Relaxed structures from a DFT study of the Σ3 (22-1)/(001)[1-10] asymmetric tilt grain boundary in fcc Ir

They can include metastable forms and reference structures, such as a clean host or a free molecule. Learned potentials proposed many of the starting structures, and made any amorphous part.

One form of the boundary (Ir39), relaxed in r2SCAN:
39
Lattice="2.7188 0 0 0 8.1564 0.0035 -1.3594 2.105 25.5107" pbc="T T T"
Ir 1.359 0 0
Ir 0 5.885 0.595
Ir 1.359 3.658 1.299
Ir 0 1.358 1.931
Ir 1.359 7.219 2.555
Ir 0 5.007 3.221
Ir 1.359 2.729 3.817
Ir 0 0.394 4.449
Ir 1.359 6.35 5.276
Ir 0 4.102 5.739
Ir 1.359 1.782 6.249
Ir 0 5.889 7.76
Ir 0 8.519 7.99
Ir 0 3.098 8.127
Ir 1.359 4.545 9.834
Ir 1.359 7.151 9.841
Ir 1.359 1.7 9.912
Ir 0 3.114 11.747
Ir 0 5.819 11.809
Ir 0 8.509 11.817
Ir 1.359 1.763 13.693
Ir 1.359 4.453 13.7
Ir 1.359 7.159 13.763
Ir 0 8.573 15.598
Ir 0 3.122 15.668
Ir 0 5.728 15.676
Ir 1.359 7.174 17.383
Ir 1.359 1.754 17.52
Ir 1.359 4.384 17.75
Ir 0 8.49 19.261
Ir 1.359 6.171 19.771
Ir 0 3.922 20.234
Ir 1.359 9.879 21.061
Ir 0 7.544 21.692
Ir 1.359 5.265 22.289
Ir 0 3.054 22.955
Ir 1.359 8.915 23.579
Ir 0 6.614 24.211
Ir 1.359 4.387 24.915

One form of the boundary (Ir38), relaxed in r2SCAN:
{"group": "P2_1/m", "cell": {"a": 8.156, "b": 2.719, "c": 24.924, "beta": 94.0}, "sites": [["Ir", "2e", 0.0384, 0.75, 0.8103], ["Ir", "2e", 0.0531, 0.75, 0.6484], ["Ir", "2e", 0.0738, 0.75, 0.9601], ["Ir", "2e", 0.0754, 0.25, 0.4598], ["Ir", "2e", 0.1132, 0.75, 0.1154], ["Ir", "2e", 0.1261, 0.75, 0.2719], ["Ir", "2e", 0.1935, 0.25, 0.739], ["Ir", "2e", 0.2029, 0.25, 0.5642], ["Ir", "2e", 0.2245, 0.75, 0.3824], ["Ir", "2e", 0.2265, 0.25, 0.8848], ["Ir", "2e", 0.2584, 0.25, 0.0373], ["Ir", "2e", 0.3012, 0.25, 0.1989], ["Ir", "2e", 0.3507, 0.25, 0.6604], ["Ir", "2e", 0.3535, 0.75, 0.4879], ["Ir", "2e", 0.3787, 0.75, 0.8082], ["Ir", "2e", 0.3874, 0.25, 0.307], ["Ir", "2e", 0.4105, 0.75, 0.9609], ["Ir", "2e", 0.4366, 0.75, 0.1176], ["Ir", "2e", 0.4961, 0.75, 0.5875]]}

One form of the boundary (Ir42), relaxed in r2SCAN:
{"group": "P2_1/m", "cell": {"a": 8.156, "b": 2.719, "c": 27.649, "beta": 97.39}, "sites": [["Ir", "2e", 0.0072, 0.25, 0.084], ["Ir", "2e", 0.0086, 0.25, 0.7466], ["Ir", "2e", 0.032, 0.75, 0.3949], ["Ir", "2e", 0.099, 0.75, 0.5345], ["Ir", "2e", 0.1284, 0.25, 0.8463], ["Ir", "2e", 0.1414, 0.75, 0.0121], ["Ir", "2e", 0.1562, 0.25, 0.1809], ["Ir", "2e", 0.17, 0.75, 0.6803], ["Ir", "2e", 0.1713, 0.25, 0.328], ["Ir", "2e", 0.2333, 0.25, 0.4637], ["Ir", "2e", 0.2766, 0.25, 0.9424], ["Ir", "2e", 0.2774, 0.75, 0.7775], ["Ir", "2e", 0.2921, 0.25, 0.6062], ["Ir", "2e", 0.2924, 0.75, 0.1047], ["Ir", "2e", 0.3127, 0.75, 0.2633], ["Ir", "2e", 0.3726, 0.75, 0.3955], ["Ir", "2e", 0.4123, 0.75, 0.8739], ["Ir", "2e", 0.4298, 0.75, 0.5346], ["Ir", "2e", 0.4302, 0.25, 0.0346], ["Ir", "2e", 0.4562, 0.75, 0.1922], ["Ir", "2e", 0.4891, 0.75, 0.674]]}
